Relaxed structures from a DFT study of an adatom of B on free-standing monolayer 2H-WS2

They can include metastable forms and reference structures, such as a clean host or a free molecule. Learned potentials proposed many of the starting structures, and made any amorphous part.

A slab (BS72W36, charge -1), relaxed in HSE06:
109
Lattice="18.9535 0 0 -9.4768 16.4142 0 0 0 19" pbc="T T F"
S 0.109 2.056 7.693
S 7.751 15.292 7.693
S 15.824 1.806 7.833
S -1.568 4.639 7.839
S 4.676 15.453 7.839
S 3.204 1.823 7.928
S 6.326 1.826 7.92
S 9.475 1.818 7.898
S 12.636 1.81 7.863
S 1.624 4.605 7.904
S 4.753 4.571 7.929
S 7.901 4.56 7.917
S 11.06 4.557 7.893
S 14.227 4.566 7.863
S -3.156 7.327 7.891
S 0.014 7.322 7.907
S 3.17 7.306 7.933
S 6.32 7.294 7.933
S 9.478 7.292 7.917
S 12.64 7.3 7.898
S -1.586 10.047 7.911
S 1.576 10.033 7.922
S 4.734 10.016 7.933
S 7.894 10.012 7.929
S 11.059 10.023 7.92
S -4.748 10.05 7.91
S 3.142 12.741 7.907
S 6.301 12.706 7.904
S 9.5 12.728 7.927
S -6.353 12.793 7.932
S -3.185 12.782 7.922
S -0.017 12.764 7.911
S -4.779 15.519 7.932
S -1.601 15.501 7.91
S 1.553 15.485 7.891
S -8.008 15.566 8.015
W 18.507 0.258 9.029
W 11.073 2.724 9.44
W 14.234 2.725 9.393
W -1.493 2.809 9.354
W 1.635 2.771 9.446
W -3.151 5.487 9.428
W 0.003 5.492 9.449
W 12.654 5.463 9.44
W 7.895 13.612 9.447
W 4.723 13.666 9.449
W 6.298 16.302 9.354
W 3.15 16.4 9.429
W 3.157 0.034 9.511
W 6.309 0 9.477
W 4.763 2.749 9.485
W 7.913 2.734 9.47
W 3.173 5.487 9.489
W 6.331 5.472 9.487
W 9.489 5.464 9.466
W -4.737 8.216 9.457
W -1.578 8.22 9.462
W 1.581 8.217 9.482
W 4.742 8.205 9.496
W 7.904 8.196 9.487
W 11.066 8.195 9.47
W -0.009 10.948 9.474
W 3.151 10.937 9.482
W 6.311 10.923 9.489
W 9.477 10.915 9.485
W -6.322 10.95 9.477
W -3.168 10.951 9.471
W -4.763 13.693 9.486
W -1.591 13.683 9.471
W 1.569 13.671 9.462
W 11.026 13.662 9.511
W -0.007 16.409 9.457
S 15.853 1.79 10.879
S 6.341 1.825 11.036
S 9.503 1.819 11.013
S 12.677 1.817 10.974
S 3.181 1.851 11.036
S 11.085 4.543 11.003
S 14.242 4.527 10.974
S -1.577 4.557 10.986
S 1.576 4.574 11.027
S 4.754 4.568 11.049
S 7.92 4.552 11.032
S -3.159 7.293 11.006
S -0.007 7.298 11.024
S 6.328 7.289 11.05
S 9.495 7.279 11.032
S 12.654 7.275 11.013
S -4.741 10.03 11.026
S -1.589 10.035 11.028
S 1.568 10.038 11.04
S 7.898 10.013 11.049
S 11.067 10.01 11.036
S 9.464 12.733 11.037
S -6.326 12.757 11.049
S -3.171 12.774 11.031
S -0.008 12.773 11.028
S 3.153 12.771 11.024
S 6.304 12.762 11.028
S -4.735 15.514 11.049
S -1.58 15.505 11.026
S 1.581 15.504 11.006
S 4.742 15.501 10.987
B -9.327 16.327 10.966
S 0.04 1.823 11.07
S 3.156 7.304 11.05
S 4.73 10.029 11.05
S 7.917 15.467 11.071
S -7.779 15.434 11.307

A slab (BS72W36, charge -1), relaxed in HSE06:
109
Lattice="18.9535 0 0 -9.4768 16.4142 0 0 0 19" pbc="T T F"
S 0.001 1.898 7.646
S -7.834 15.465 7.647
S 7.844 15.47 7.61
S 3.178 1.835 7.729
S -1.589 4.551 7.746
S 1.59 4.557 7.742
S -6.33 12.763 7.747
S -4.736 15.513 7.743
S 6.331 1.825 7.752
S 9.484 1.82 7.766
S 12.637 1.816 7.767
S 15.793 1.778 7.774
S 14.218 4.544 7.765
S 4.746 4.57 7.752
S 7.903 4.563 7.761
S 11.06 4.557 7.766
S -3.162 7.292 7.763
S 0 7.291 7.759
S 3.16 7.298 7.763
S 6.318 7.303 7.766
S 9.477 7.299 7.766
S 12.635 7.294 7.764
S -4.743 10.03 7.763
S -1.581 10.03 7.763
S 1.582 10.033 7.769
S 4.74 10.04 7.771
S 7.892 10.035 7.767
S 11.045 10.04 7.765
S -3.163 12.768 7.76
S 0.003 12.767 7.769
S 3.171 12.774 7.776
S 6.349 12.793 7.806
S 9.437 12.787 7.773
S -1.576 15.502 7.763
S 1.588 15.499 7.771
S 4.778 15.517 7.807
W 9.44 16.395 9.022
W 3.144 0.025 9.271
W 6.314 0.002 9.313
W 12.632 0.007 9.334
W 1.593 2.71 9.271
W 4.75 2.742 9.301
W 7.902 2.737 9.317
W 11.061 2.733 9.325
W 14.207 2.72 9.324
W 17.381 2.71 9.284
W -0.001 5.454 9.305
W 3.16 5.467 9.313
W 6.321 5.474 9.317
W 9.48 5.473 9.321
W 12.64 5.468 9.322
W 15.797 5.462 9.316
W -4.74 8.206 9.321
W -1.581 8.202 9.318
W 1.578 8.202 9.32
W 4.736 8.21 9.325
W 7.898 8.212 9.325
W 11.056 8.212 9.322
W -3.164 10.944 9.318
W -0.003 10.941 9.323
W 3.16 10.946 9.331
W 6.323 10.936 9.334
W 9.46 10.943 9.324
W 12.629 10.95 9.317
W -4.754 13.686 9.305
W -1.585 13.68 9.32
W 1.583 13.677 9.331
W 4.744 13.681 9.343
W 11.036 13.695 9.285
W 0.001 16.41 9.325
W 7.904 13.802 9.356
W 6.432 16.356 9.356
S 3.169 1.83 10.848
S -0.014 1.755 10.931
S 6.317 1.826 10.869
S 9.476 1.824 10.88
S 12.637 1.825 10.89
S 15.811 1.817 10.879
S -1.572 4.528 10.856
S 1.573 4.525 10.853
S 14.221 4.549 10.877
S 4.74 4.557 10.869
S 7.899 4.56 10.876
S 11.059 4.56 10.88
S -3.157 7.288 10.875
S -0.002 7.276 10.87
S 3.154 7.286 10.877
S 6.318 7.294 10.88
S 9.479 7.297 10.88
S 12.636 7.295 10.879
S -4.744 10.036 10.875
S -1.585 10.028 10.877
S 1.575 10.026 10.881
S 4.736 10.03 10.89
S 7.899 10.031 10.89
S 11.05 10.041 10.877
S -6.341 12.788 10.857
S -3.176 12.774 10.87
S -0.007 12.765 10.881
S 3.159 12.767 10.894
S 6.333 12.778 10.886
S 9.479 12.782 10.88
S -7.965 15.525 10.929
S -4.772 15.514 10.853
S -1.589 15.503 10.877
S 1.578 15.5 10.89
S 4.758 15.51 10.886
B 9.263 16.292 11.135
S 7.721 15.397 11.39

A slab (BS72W36, charge -1, net moment 2 μB), relaxed in HSE06:
109
Lattice="18.9535 0 0 -9.4768 16.4142 0 0 0 19" pbc="T T F"
S 0 1.999 7.779
S -7.747 15.414 7.78
S 7.747 15.414 7.78
S 3.174 1.832 7.941
S 15.78 1.832 7.941
S 9.477 12.749 7.942
S 6.326 1.822 7.966
S 9.477 1.82 7.977
S 12.628 1.822 7.967
S -1.589 4.581 7.951
S 1.589 4.581 7.951
S 4.741 4.567 7.966
S 7.898 4.56 7.976
S 11.055 4.56 7.976
S 14.213 4.567 7.967
S -3.158 7.302 7.977
S 0 7.302 7.975
S 3.158 7.302 7.977
S 6.315 7.297 7.977
S 9.477 7.294 7.976
S 12.638 7.296 7.977
S -4.732 10.028 7.977
S -1.577 10.032 7.982
S 1.578 10.032 7.982
S 4.733 10.028 7.978
S 7.892 10.024 7.967
S 11.062 10.024 7.967
S -6.304 12.747 7.951
S 6.305 12.748 7.952
S -3.153 12.763 7.975
S 0 12.764 7.982
S 3.153 12.763 7.976
S -4.715 15.5 7.951
S -1.574 15.498 7.977
S 1.575 15.498 7.978
S 4.716 15.5 7.952
W 0 0.001 8.938
W -1.573 2.731 9.477
W 1.573 2.731 9.476
W 4.74 2.736 9.513
W 7.897 2.734 9.532
W 11.057 2.734 9.532
W 14.214 2.737 9.514
W -3.158 5.472 9.526
W 0 5.466 9.518
W 3.158 5.472 9.526
W 6.317 5.471 9.532
W 9.477 5.471 9.534
W 12.637 5.471 9.532
W -4.737 8.208 9.537
W -1.578 8.207 9.537
W 1.579 8.207 9.537
W 4.737 8.208 9.537
W 7.897 8.207 9.532
W 11.057 8.207 9.532
W -6.316 10.943 9.526
W -3.158 10.943 9.537
W 0 10.943 9.541
W 3.159 10.943 9.538
W 6.317 10.943 9.527
W 9.477 10.94 9.514
W -7.898 13.686 9.478
W -4.743 13.681 9.518
W -1.58 13.677 9.538
W 1.58 13.677 9.538
W 4.743 13.681 9.519
W 7.899 13.686 9.478
W -6.326 16.41 9.477
W -3.159 16.412 9.526
W 0 16.412 9.537
W 3.159 16.412 9.526
W 6.326 16.411 9.477
S 3.146 1.816 11.043
S 15.808 1.816 11.044
S 9.477 12.78 11.044
B 0 -0.001 11.054
S 6.308 1.823 11.082
S 9.477 1.824 11.092
S 12.645 1.823 11.083
S -1.574 4.533 11.065
S 1.574 4.533 11.065
S 4.734 4.551 11.082
S 7.895 4.558 11.09
S 11.058 4.558 11.09
S 14.22 4.551 11.083
S -3.157 7.289 11.092
S 0 7.281 11.089
S 3.157 7.289 11.092
S 6.318 7.294 11.092
S 9.477 7.297 11.09
S 12.635 7.295 11.092
S -4.742 10.035 11.092
S -1.581 10.03 11.097
S 1.581 10.03 11.098
S 4.742 10.035 11.093
S 7.902 10.038 11.083
S 11.052 10.038 11.083
S -6.338 12.784 11.065
S -3.171 12.773 11.089
S 0 12.768 11.098
S 3.171 12.773 11.09
S 6.338 12.784 11.066
S -4.764 15.511 11.065
S -1.586 15.503 11.092
S 1.586 15.503 11.092
S 4.764 15.511 11.066
S 0 1.859 11.219
S -7.867 15.484 11.22
S 7.867 15.484 11.221

A slab (BS72W36, charge -2, net moment 1 μB), relaxed in r2SCAN+rVV10:
109
Lattice="19.0199 0 0 -9.5099 16.4717 0 0 0 19" pbc="T T F"
S 0.107 2.1 7.692
S 7.745 15.328 7.693
S 9.506 1.822 7.944
S 12.678 1.817 7.906
S 15.877 1.814 7.87
S 1.63 4.637 7.932
S 11.097 4.574 7.938
S 14.274 4.583 7.906
S -1.58 4.671 7.868
S 12.684 7.327 7.944
S -3.17 7.357 7.935
S 0.011 7.355 7.946
S 6.309 12.741 7.932
S 3.145 12.783 7.946
S 1.553 15.537 7.935
S 4.674 15.504 7.868
S 3.214 1.826 7.962
S 6.349 1.828 7.964
S 4.768 4.588 7.97
S 7.926 4.576 7.962
S 3.179 7.336 7.975
S 6.34 7.32 7.976
S 9.51 7.318 7.962
S 4.746 10.05 7.975
S 7.92 10.047 7.97
S -4.762 10.084 7.956
S -1.592 10.083 7.956
S 1.578 10.069 7.965
S 11.1 10.058 7.964
S -6.363 12.83 7.973
S -3.192 12.823 7.97
S -0.019 12.808 7.956
S 9.535 12.774 7.962
S -4.783 15.566 7.973
S -1.604 15.552 7.956
S -8.022 15.612 8.076
W 18.552 0.27 8.976
W 14.285 2.733 9.439
W -1.497 2.832 9.377
W 6.308 16.351 9.378
W 7.938 2.743 9.518
W 11.11 2.733 9.488
W 1.639 2.791 9.471
W 4.775 2.758 9.528
W -3.162 5.51 9.474
W -0.001 5.514 9.485
W 3.178 5.508 9.532
W 6.35 5.492 9.533
W 9.519 5.484 9.514
W 12.697 5.483 9.488
W -4.753 8.246 9.508
W 1.584 8.248 9.529
W 4.757 8.234 9.543
W 7.928 8.225 9.533
W 11.103 8.225 9.518
W -1.584 8.25 9.51
W -6.338 10.987 9.528
W -3.178 10.986 9.523
W -0.009 10.986 9.524
W 3.158 10.975 9.529
W 6.328 10.964 9.532
W 9.509 10.956 9.528
W -4.776 13.738 9.538
W -1.594 13.729 9.523
W 1.572 13.717 9.51
W 4.733 13.714 9.486
W 7.912 13.656 9.471
W -3.175 16.466 9.528
W -0.009 16.464 9.508
W 3.157 16.454 9.474
W 3.185 0.031 9.554
W 11.075 13.697 9.554
S 15.904 1.799 10.928
S 12.722 1.822 11.024
S 14.292 4.542 11.024
S -1.58 4.568 11.029
S 4.763 15.555 11.029
B -9.401 16.408 10.958
S 0.034 1.824 11.094
S 6.358 1.831 11.086
S 9.534 1.825 11.066
S 3.182 1.86 11.077
S 1.575 4.588 11.068
S 4.765 4.582 11.096
S 7.944 4.569 11.084
S 11.122 4.559 11.054
S -3.169 7.317 11.059
S -0.008 7.32 11.073
S 3.164 7.328 11.1
S 6.347 7.316 11.101
S 9.524 7.306 11.084
S 12.696 7.301 11.066
S 11.103 10.049 11.086
S -4.756 10.064 11.083
S -1.593 10.068 11.083
S 1.573 10.072 11.093
S 4.745 10.067 11.1
S 7.923 10.053 11.096
S -6.346 12.801 11.104
S -3.179 12.816 11.086
S -0.007 12.816 11.083
S 3.166 12.818 11.073
S 6.324 12.813 11.069
S 9.49 12.785 11.077
S 7.946 15.529 11.094
S -4.749 15.566 11.104
S -1.584 15.558 11.083
S 1.588 15.556 11.059
S -7.835 15.504 11.308

A slab (BS72W36, charge -2, net moment 1 μB), relaxed in r2SCAN+rVV10:
109
Lattice="19.0199 0 0 -9.5099 16.4717 0 0 0 19" pbc="T T F"
S -0.107 2.1 7.692
S -7.744 15.328 7.692
S 3.143 1.814 7.87
S 6.342 1.817 7.905
S 9.514 1.822 7.943
S -1.629 4.636 7.932
S 4.745 4.582 7.905
S 7.923 4.573 7.938
S 1.58 4.671 7.867
S 6.336 7.326 7.943
S -0.011 7.355 7.946
S 3.17 7.356 7.935
S -6.309 12.741 7.932
S -3.145 12.783 7.946
S -4.674 15.503 7.867
S -1.553 15.537 7.935
S 12.671 1.828 7.963
S 15.806 1.826 7.961
S 11.093 4.576 7.961
S 14.252 4.588 7.969
S -3.179 7.335 7.974
S 9.51 7.318 7.961
S 12.68 7.32 7.975
S -4.746 10.049 7.974
S 11.1 10.047 7.969
S -1.578 10.069 7.964
S 1.592 10.083 7.955
S 4.762 10.084 7.955
S 7.92 10.058 7.963
S 0.019 12.807 7.955
S 3.192 12.823 7.969
S 6.363 12.83 7.972
S 9.485 12.774 7.961
S 1.605 15.552 7.955
S 4.784 15.566 7.973
S 8.023 15.612 8.075
W 0.469 0.269 8.976
W 4.734 2.732 9.439
W 1.497 2.832 9.377
W -6.308 16.35 9.377
W 7.91 2.733 9.487
W 11.082 2.743 9.518
W 14.245 2.757 9.527
W 17.381 2.791 9.47
W -3.178 5.508 9.532
W 0.001 5.514 9.485
W 3.162 5.509 9.473
W 6.323 5.482 9.487
W 9.5 5.484 9.513
W 12.67 5.492 9.533
W -1.584 8.248 9.528
W 4.753 8.246 9.507
W 7.917 8.225 9.518
W 11.092 8.225 9.533
W 14.263 8.234 9.542
W 1.584 8.25 9.509
W -6.328 10.964 9.532
W -3.158 10.975 9.528
W 0.009 10.986 9.523
W 3.178 10.986 9.522
W 6.338 10.987 9.527
W 9.511 10.956 9.527
W -4.733 13.714 9.485
W -1.572 13.717 9.509
W 1.594 13.729 9.522
W 4.776 13.737 9.537
W 11.108 13.656 9.47
W -3.157 16.454 9.473
W 0.009 16.464 9.507
W 3.175 16.466 9.527
W 15.836 0.031 9.553
W 7.945 13.697 9.553
S 3.116 1.798 10.928
S 6.298 1.822 11.024
S 4.728 4.542 11.024
S 1.58 4.568 11.029
S -4.763 15.555 11.029
B 9.399 16.407 10.957
S -0.034 1.824 11.094
S 9.486 1.825 11.065
S 12.662 1.831 11.085
S 15.838 1.86 11.077
S -1.575 4.588 11.068
S 7.898 4.559 11.054
S 11.076 4.569 11.083
S 14.255 4.582 11.095
S -3.164 7.328 11.1
S 0.008 7.32 11.072
S 3.169 7.317 11.059
S 6.324 7.301 11.065
S 9.495 7.306 11.083
S 12.673 7.316 11.101
S 7.917 10.049 11.085
S -4.745 10.067 11.1
S -1.573 10.072 11.092
S 1.593 10.068 11.082
S 4.756 10.063 11.082
S 11.096 10.052 11.095
S -6.323 12.813 11.068
S -3.166 12.817 11.072
S 0.007 12.816 11.082
S 3.179 12.816 11.086
S 6.346 12.8 11.103
S 9.53 12.785 11.077
S -7.947 15.529 11.093
S -1.588 15.556 11.059
S 1.584 15.557 11.082
S 4.749 15.566 11.103
S 7.834 15.503 11.308

A slab (BS72W36, charge -2, net moment 1 μB), relaxed in r2SCAN+rVV10:
109
Lattice="19.0199 0 0 -9.5099 16.4717 0 0 0 19" pbc="T T F"
S -0.014 1.922 7.65
S 7.877 15.523 7.568
S -7.858 15.501 7.674
S 3.178 1.826 7.773
S 6.343 1.823 7.796
S 9.51 1.826 7.809
S 12.672 1.832 7.804
S 15.839 1.789 7.809
S -1.597 4.575 7.781
S 1.589 4.574 7.78
S 4.754 4.579 7.795
S 7.926 4.575 7.805
S 11.096 4.578 7.809
S 14.266 4.572 7.802
S -3.17 7.322 7.807
S 0 7.322 7.801
S 3.172 7.326 7.802
S 6.34 7.326 7.808
S 9.512 7.325 7.811
S 12.683 7.325 7.811
S -4.755 10.069 7.812
S -1.583 10.068 7.81
S 1.591 10.072 7.812
S 4.759 10.075 7.808
S 7.928 10.069 7.808
S 11.093 10.075 7.808
S -6.345 12.808 7.795
S -3.171 12.813 7.808
S 0.007 12.814 7.814
S 3.192 12.826 7.814
S 6.39 12.838 7.842
S 9.484 12.831 7.819
S -4.759 15.558 7.793
S -1.583 15.554 7.808
S 1.591 15.553 7.805
S 4.804 15.593 7.847
W 9.474 16.463 8.989
W -1.57 2.724 9.316
W 1.573 2.714 9.312
W 4.756 2.742 9.348
W -0.003 5.476 9.348
W -7.924 13.753 9.344
W -6.372 16.468 9.335
W 12.66 0.02 9.374
W 7.921 2.742 9.365
W 11.095 2.745 9.37
W 14.242 2.745 9.363
W -3.167 5.485 9.362
W 3.162 5.488 9.356
W 6.338 5.49 9.363
W 9.508 5.491 9.369
W 12.686 5.491 9.369
W -4.75 8.237 9.372
W -1.584 8.233 9.367
W 1.587 8.232 9.366
W 4.752 8.24 9.37
W 7.926 8.24 9.371
W 11.098 8.244 9.371
W -6.344 10.989 9.371
W -3.169 10.984 9.372
W 0.001 10.982 9.372
W 3.178 10.99 9.373
W 6.349 10.97 9.375
W 9.505 10.973 9.37
W -4.767 13.729 9.363
W -1.586 13.728 9.371
W 1.596 13.73 9.375
W 4.777 13.739 9.377
W 7.948 13.899 9.377
W 6.523 16.397 9.375
W -3.178 16.468 9.364
W 0.004 16.465 9.372
S 3.163 1.83 10.895
S 6.329 1.829 10.922
S 9.505 1.83 10.93
S 12.679 1.837 10.936
S 15.864 1.813 10.902
S -1.576 4.54 10.906
S 1.573 4.536 10.899
S 4.746 4.568 10.917
S 7.92 4.573 10.926
S 11.096 4.578 10.93
S 14.272 4.568 10.929
S -3.164 7.313 10.929
S 0.001 7.302 10.921
S 3.167 7.313 10.928
S 6.338 7.319 10.929
S 9.512 7.323 10.931
S 12.683 7.322 10.932
S -4.756 10.071 10.933
S -1.583 10.064 10.932
S 1.589 10.065 10.93
S 4.756 10.07 10.939
S 7.93 10.067 10.937
S 11.092 10.076 10.935
S -6.356 12.83 10.925
S -3.18 12.818 10.93
S 0.003 12.813 10.932
S 3.19 12.823 10.936
S 6.38 12.838 10.916
S 9.503 12.833 10.918
S -4.787 15.563 10.916
S -1.591 15.557 10.933
S 1.587 15.554 10.944
S 4.8 15.584 10.911
S -0.01 1.76 10.972
S -7.93 15.545 11.088
B 9.39 16.34 11.124
S 7.816 15.482 11.432

A slab (BS72W36, charge -2, net moment 3 μB), relaxed in r2SCAN+rVV10:
109
Lattice="19.0199 0 0 -9.5099 16.4717 0 0 0 19" pbc="T T F"
S -0.004 1.955 7.767
S -7.819 15.49 7.769
S 7.821 15.496 7.773
S 3.173 1.83 7.916
S 6.343 1.827 7.929
S 9.51 1.827 7.939
S 12.676 1.827 7.93
S 15.845 1.831 7.918
S -1.594 4.582 7.92
S 1.592 4.582 7.919
S 4.754 4.578 7.928
S 7.924 4.574 7.937
S 11.095 4.574 7.938
S 14.264 4.578 7.93
S -3.169 7.322 7.94
S -0.001 7.321 7.938
S 3.168 7.322 7.938
S 6.338 7.321 7.939
S 9.51 7.321 7.938
S 12.681 7.321 7.94
S -4.753 10.065 7.94
S -1.585 10.065 7.943
S 1.585 10.065 7.943
S 4.753 10.066 7.939
S 7.922 10.063 7.93
S 11.098 10.063 7.93
S -6.338 12.799 7.92
S -3.169 12.809 7.938
S 0 12.81 7.943
S 3.169 12.81 7.938
S 6.339 12.801 7.921
S 9.509 12.805 7.919
S -4.746 15.558 7.92
S -1.584 15.553 7.939
S 1.584 15.553 7.939
S 4.746 15.559 7.921
W 0.004 0.004 9.019
W 6.336 0 9.492
W 12.683 0.001 9.493
W -1.563 2.731 9.456
W 1.558 2.729 9.454
W 4.758 2.746 9.482
W 7.92 2.742 9.495
W 11.099 2.742 9.496
W 14.26 2.747 9.484
W -0.001 5.478 9.486
W 3.17 5.486 9.492
W 6.335 5.486 9.495
W 9.509 5.489 9.497
W 12.683 5.487 9.496
W 15.849 5.486 9.493
W -4.752 8.237 9.501
W -1.586 8.233 9.5
W 1.585 8.233 9.5
W 4.751 8.237 9.5
W 7.925 8.239 9.496
W 11.094 8.239 9.496
W -3.172 10.981 9.501
W 0 10.98 9.503
W 3.172 10.981 9.5
W 6.343 10.982 9.493
W 9.51 10.975 9.484
W 12.676 10.981 9.494
W -4.765 13.73 9.487
W -1.587 13.726 9.5
W 1.586 13.726 9.5
W 4.765 13.731 9.487
W -7.926 13.752 9.457
W 7.927 13.754 9.458
W -6.367 16.455 9.455
W 0 16.466 9.5
W 6.365 16.458 9.458
S 3.156 1.822 11.019
S 15.861 1.823 11.022
S -1.581 4.549 11.039
S 1.58 4.547 11.037
S -6.36 12.827 11.039
S 6.36 12.827 11.039
S 9.51 12.823 11.022
S -4.781 15.565 11.038
S 4.78 15.565 11.039
S 6.33 1.829 11.052
S 9.509 1.83 11.056
S 12.687 1.829 11.053
S 4.75 4.566 11.051
S 7.921 4.573 11.054
S 11.096 4.573 11.055
S 14.268 4.567 11.053
S -3.167 7.313 11.059
S 0 7.306 11.055
S 3.167 7.313 11.058
S 6.34 7.318 11.055
S 9.509 7.322 11.055
S 12.678 7.319 11.057
S -4.76 10.07 11.059
S -1.587 10.064 11.061
S 1.587 10.064 11.061
S 4.759 10.071 11.058
S 7.928 10.072 11.053
S 11.09 10.071 11.054
S -3.182 12.817 11.055
S 0 12.813 11.061
S 3.182 12.817 11.055
S -1.593 15.556 11.058
S 1.592 15.556 11.058
S -0.001 1.857 11.225
S -7.902 15.54 11.227
S 7.897 15.539 11.233
B 9.507 16.469 11.154

A slab (BS72W36, net moment 1 μB), relaxed in r2SCAN+rVV10:
109
Lattice="19.0199 0 0 -9.5099 16.4717 0 0 0 19" pbc="T T F"
S 0.001 1.841 7.321
S 15.85 1.841 7.321
S -1.585 4.586 7.338
S 1.589 4.579 7.343
S 14.262 4.579 7.344
S -3.172 7.33 7.349
S 0.003 7.33 7.349
S 3.172 1.824 7.351
S 6.341 1.826 7.355
S 9.51 1.826 7.355
S 12.679 1.824 7.351
S 4.757 4.575 7.351
S 7.925 4.575 7.355
S 11.094 4.575 7.352
S 3.173 7.326 7.357
S 6.343 7.325 7.365
S 9.508 7.325 7.365
S 12.678 7.326 7.357
S -4.76 10.074 7.366
S -1.585 10.073 7.358
S 1.591 10.074 7.366
S 4.762 10.076 7.382
S 7.925 10.078 7.39
S 11.089 10.076 7.382
S -6.354 12.815 7.385
S -3.173 12.814 7.365
S 0.004 12.814 7.365
S 3.185 12.815 7.385
S -7.921 15.532 7.365
S 4.752 15.533 7.366
S 7.925 15.505 7.402
S -4.755 15.552 7.363
S -1.584 15.555 7.36
S 1.586 15.552 7.363
S 6.386 12.839 7.467
S 9.465 12.839 7.467
W -0.003 0.028 8.891
W 3.168 0 8.921
W 6.34 0 8.922
W 9.511 0 8.922
W 12.683 0 8.921
W 15.853 0.028 8.891
W -1.585 2.748 8.89
W 1.581 2.747 8.903
W 4.754 2.744 8.913
W 7.925 2.744 8.917
W 11.097 2.744 8.914
W 14.269 2.747 8.904
W -3.17 5.494 8.905
W 0.001 5.494 8.905
W 3.169 5.489 8.913
W 6.34 5.487 8.919
W 9.511 5.487 8.919
W 12.682 5.489 8.913
W -4.754 8.237 8.919
W -1.585 8.238 8.914
W 1.585 8.237 8.919
W 4.753 8.231 8.929
W 7.925 8.231 8.937
W 11.097 8.231 8.929
W -6.336 10.982 8.941
W -3.169 10.983 8.925
W 0 10.983 8.925
W 3.167 10.982 8.941
W -4.753 13.729 8.933
W -1.585 13.728 8.925
W 1.584 13.729 8.933
W 6.338 10.963 8.965
W 9.513 10.963 8.965
W -7.917 13.731 8.971
W 4.748 13.731 8.971
W 7.925 13.755 9.113
B 7.926 15.821 10.295
S -0.013 1.834 10.467
S 3.165 1.837 10.474
S 6.338 1.833 10.48
S 9.512 1.833 10.48
S 12.686 1.837 10.474
S 15.864 1.834 10.468
S -1.585 4.573 10.461
S 1.579 4.573 10.47
S 4.751 4.572 10.477
S 7.925 4.571 10.481
S 11.099 4.572 10.477
S 14.271 4.573 10.47
S -3.167 7.317 10.475
S -0.002 7.317 10.475
S 3.164 7.312 10.483
S 6.337 7.308 10.49
S 9.514 7.308 10.49
S 12.687 7.312 10.483
S 4.737 10.044 10.507
S 7.925 10.04 10.524
S 11.113 10.044 10.507
S -4.746 10.06 10.491
S -1.585 10.063 10.484
S 1.577 10.06 10.491
S -6.318 12.811 10.512
S -3.165 12.812 10.49
S -0.004 12.812 10.49
S 3.149 12.811 10.512
S -7.944 15.588 10.491
S -4.757 15.564 10.489
S -1.585 15.56 10.486
S 1.587 15.564 10.489
S 4.775 15.588 10.491
S 6.265 12.751 10.553
S 9.585 12.752 10.553
S 7.925 14.863 11.679

A slab (BS72W36, net moment 1 μB), relaxed in HSE06:
109
Lattice="18.9535 0 0 -9.4768 16.4142 0 0 0 19" pbc="T T F"
S 0.001 1.835 7.335
S 15.794 1.835 7.334
S -1.579 4.571 7.348
S 3.16 1.817 7.363
S 6.319 1.82 7.366
S 9.477 1.82 7.366
S 12.635 1.817 7.363
S 1.583 4.563 7.354
S 4.741 4.559 7.362
S 7.898 4.559 7.365
S 11.055 4.559 7.362
S 14.212 4.563 7.354
S -3.161 7.305 7.359
S 0.003 7.305 7.359
S 3.162 7.3 7.366
S 6.321 7.3 7.375
S 9.474 7.3 7.375
S 12.633 7.3 7.366
S -4.744 10.04 7.376
S -1.579 10.039 7.368
S 1.586 10.04 7.376
S 4.746 10.042 7.393
S 7.898 10.044 7.402
S 11.05 10.042 7.393
S -6.332 12.772 7.397
S -3.162 12.771 7.375
S 0.004 12.771 7.376
S 3.174 12.772 7.397
S 7.898 15.446 7.424
S -7.895 15.479 7.381
S -4.74 15.499 7.375
S -1.579 15.502 7.372
S 1.582 15.499 7.375
S 4.736 15.479 7.381
S 6.364 12.796 7.483
S 9.432 12.796 7.483
W -0.003 0.03 8.903
W 3.157 0.001 8.93
W 6.318 0.001 8.929
W 9.478 0 8.929
W 12.638 0.001 8.93
W 15.798 0.03 8.902
W -1.579 2.74 8.898
W 1.576 2.739 8.911
W 4.738 2.736 8.92
W 7.898 2.735 8.923
W 11.058 2.736 8.92
W 14.219 2.739 8.911
W -3.159 5.476 8.91
W 0.001 5.476 8.91
W 3.158 5.471 8.918
W 6.318 5.469 8.924
W 9.478 5.469 8.924
W 12.637 5.471 8.918
W -4.737 8.208 8.924
W -1.579 8.21 8.919
W 1.579 8.209 8.925
W 4.737 8.202 8.934
W 7.898 8.203 8.943
W 11.059 8.202 8.934
W -6.314 10.944 8.947
W -3.157 10.945 8.931
W 0 10.945 8.931
W 3.156 10.944 8.948
W -4.736 13.681 8.94
W -1.579 13.681 8.932
W 1.578 13.681 8.94
W 6.316 10.925 8.973
W 9.48 10.925 8.973
W -7.889 13.683 8.981
W 4.731 13.682 8.981
W 7.898 13.702 9.126
B 7.897 15.768 10.311
S -0.013 1.832 10.472
S 3.154 1.832 10.477
S 6.317 1.827 10.482
S 9.479 1.827 10.482
S 12.642 1.832 10.477
S 15.809 1.832 10.472
S -1.579 4.56 10.462
S 1.574 4.559 10.471
S 4.735 4.557 10.479
S 7.898 4.556 10.482
S 11.061 4.557 10.479
S 14.222 4.559 10.471
S -3.155 7.292 10.476
S -0.002 7.292 10.476
S 3.152 7.287 10.484
S 6.314 7.282 10.491
S 9.481 7.282 10.491
S 12.643 7.286 10.484
S -4.728 10.025 10.492
S -1.579 10.028 10.485
S 1.571 10.025 10.492
S 4.72 10.007 10.509
S 7.898 10.004 10.527
S 11.076 10.007 10.509
S -6.294 12.765 10.515
S -3.153 12.767 10.492
S -0.005 12.767 10.492
S 3.136 12.765 10.515
S -7.915 15.535 10.496
S -4.739 15.51 10.492
S -1.579 15.506 10.488
S 1.581 15.51 10.492
S 4.757 15.535 10.496
S 6.238 12.703 10.559
S 9.558 12.703 10.559
S 7.9 14.779 11.666
